Relaxed surfaces of CaCN2 (R-3m)

Miller indices refer to the conventional cell with roughly a = 3.7 Å, c = 14.6 Å. A slab's termination, or an adsorbate's site, needn't be the most stable one. Unless it was free, the lattice is the bulk crystal's, which may come from another functional.

A (01-12) slab (5 C, 5 Ca and 10 N atoms), relaxed in r2SCAN+rVV10:
20
Lattice="3.6598 0 0 0 5.3656 0 0 0 27.6404" pbc="T T F"
N 0 0.346 7.693
C 0 1.512 8.045
Ca 1.83 4.258 8.097
N 0 2.694 8.412
N 1.83 4.412 10.49
C 1.83 0.187 10.941
Ca 0 2.864 10.898
N 1.83 1.328 11.388
N 0 3.173 13.341
Ca 1.83 1.621 13.82
C 0 4.304 13.82
N 0 0.069 14.299
N 1.83 1.914 16.252
Ca 0 0.378 16.743
C 1.83 3.055 16.699
N 1.83 4.195 17.151
N 0 0.548 19.228
Ca 1.83 4.35 19.544
C 0 1.73 19.595
N 0 2.896 19.948

A (01-12) slab (7 C, 7 Ca and 14 N atoms), relaxed in r2SCAN+rVV10 with the first 10 atoms held:
28
Lattice="3.6598 0 0 0 5.3656 0 0 0 33.4672" pbc="T T F"
Ca 1.83 1.621 13.82
C 0 4.304 13.82
N 0 0.067 14.304
N 1.83 1.927 16.25
Ca 0 0.373 16.734
C 1.83 3.056 16.734
N 1.83 4.184 17.217
N 0 0.679 19.164
C 0 1.807 19.647
Ca 1.83 4.49 19.647
N 0 0.332 7.69
C 0 1.498 8.043
Ca 1.83 4.244 8.094
N 0 2.68 8.411
N 1.83 4.402 10.487
C 1.83 0.176 10.941
Ca 0 2.853 10.895
N 1.83 1.317 11.389
N 0 3.176 13.335
N 0 2.935 20.132
N 1.83 4.794 22.078
C 1.83 0.57 22.527
Ca 0 3.258 22.572
N 1.83 1.709 22.98
N 0 3.431 25.056
Ca 1.83 1.867 25.373
C 0 4.613 25.424
N 0 0.413 25.777
